Relaxed structures: Fm-3m NaI(110) on F-43m ZnS(110)

2 cells of NaI(110) on 3 of ZnS(110), with [001] along [1-1-2]; the film is strained by +3.1% and +3.1% in the plane and −2.1% along its normal. The learned potential PET-MAD placed the film on the substrate, for up to three pairs of terminations. DFT then relaxed up to 6 Å on each side of the interface, with the rest of the substrate held and the rest of the film rigid, and the same atoms of each slab alone.

The interface (16 I, 16 Na, 30 S and 30 Zn atoms), relaxed in r2SCAN+rVV10:
92
Lattice="3.7975 5.3705 0 -7.595 5.3705 0 0 0 50.4" pbc="T T F"
S -3.799 4.121 7.684
S -0.002 4.121 7.684
S -3.799 9.491 7.684
Zn -1.902 3.067 8.25
Zn 1.896 3.067 8.25
Zn -1.902 8.438 8.25
Zn -3.796 5.366 9.625
Zn 0.002 5.366 9.625
Zn -3.796 10.737 9.625
S -1.898 1.343 9.726
S -5.695 6.714 9.726
S -1.898 6.714 9.726
Zn -1.898 2.696 11.632
Zn 1.9 2.696 11.632
S -3.796 4.047 11.583
S 0.001 4.047 11.583
Zn -1.898 8.066 11.632
S -3.796 9.418 11.583
Zn 0 0 13.503
S -1.899 1.343 13.503
Zn -3.798 5.37 13.503
Zn 0 5.37 13.503
S -5.696 6.713 13.503
S -1.899 6.713 13.503
Zn -1.899 2.685 15.402
Zn 1.899 2.685 15.402
S -3.797 4.028 15.402
S 0 4.028 15.402
Zn -1.899 8.056 15.402
S -3.798 9.398 15.402
Zn 0 0 17.301
S -1.899 1.343 17.301
Zn -3.798 5.37 17.301
Zn 0 5.37 17.301
S -5.696 6.713 17.301
S -1.899 6.713 17.301
Zn -1.899 2.685 19.199
Zn 1.899 2.685 19.199
S -3.797 4.028 19.199
S 0 4.028 19.199
Zn -1.899 8.056 19.199
S -3.798 9.398 19.199
S -1.893 1.355 21.103
Zn -3.799 5.383 21.06
Zn 0.01 5.37 21.103
Zn 3.788 5.37 21.091
S -5.707 6.718 21.112
S -1.895 6.712 21.086
S -3.782 3.984 22.936
Zn -1.838 2.681 23.023
Zn 1.857 2.67 23.047
Zn -1.918 8.052 23
S -3.832 9.367 22.971
S 0.016 4.074 23.05
Zn -3.771 5.717 24.372
Zn -0.002 5.656 24.747
Zn -0.032 0.025 24.782
S -5.727 6.681 24.933
S -1.932 6.839 24.935
S -1.834 1.439 24.952
I -3.707 9.245 27.195
Na -2.036 2.59 27.427
I -0.132 5.135 27.531
Na -5.495 6.492 27.592
Na -1.882 7.198 29.219
I -3.812 4.482 29.38
Na 1.994 4.512 29.639
I 0.004 1.795 29.739
Na -1.9 3.245 31.729
Na -5.675 5.717 31.742
I 0.007 5.897 31.725
I -3.746 8.405 31.675
I 0.02 1.79 33.948
I -3.777 4.475 33.948
Na 1.919 4.475 33.948
Na -1.878 7.16 33.948
Na -1.878 3.132 36.158
Na -5.676 5.817 36.158
I 0.02 5.817 36.158
I -3.777 8.503 36.158
I 0.02 1.79 38.368
I -3.777 4.475 38.368
Na 1.919 4.475 38.368
Na -1.878 7.16 38.368
I 0.022 5.822 40.558
I -3.776 8.507 40.558
Na -1.873 3.139 40.679
Na -5.67 5.824 40.679
Na 1.92 4.481 42.543
Na -1.878 7.166 42.543
I 0.021 1.794 42.792
I -3.777 4.479 42.792

The strained slab of Fm-3m NaI(110) alone (16 I and 16 Na atoms), relaxed in r2SCAN+rVV10:
32
Lattice="3.7975 5.3705 0 -7.595 5.3705 0 0 0 28.8" pbc="T T F"
I 0.024 5.824 6.67
I -3.774 8.51 6.67
Na -1.877 3.137 6.934
Na -5.675 5.822 6.934
Na 1.924 4.48 8.776
Na -1.873 7.165 8.776
I 0.025 1.797 8.919
I -3.772 4.483 8.919
Na -1.876 3.134 11.128
Na -5.673 5.819 11.128
I 0.025 5.821 11.087
I -3.773 8.506 11.087
I 0.024 1.79 13.287
I -3.773 4.475 13.287
Na 1.923 4.475 13.287
Na -1.874 7.161 13.287
Na -1.874 3.133 15.496
Na -5.672 5.818 15.496
I 0.024 5.818 15.496
I -3.773 8.503 15.496
I 0.024 1.79 17.706
I -3.773 4.475 17.706
Na 1.923 4.475 17.706
Na -1.874 7.161 17.706
I 0.026 5.822 19.896
I -3.772 8.508 19.896
Na -1.869 3.14 20.018
Na -5.666 5.825 20.018
Na 1.924 4.481 21.881
Na -1.874 7.167 21.881
I 0.025 1.795 22.13
I -3.773 4.48 22.13
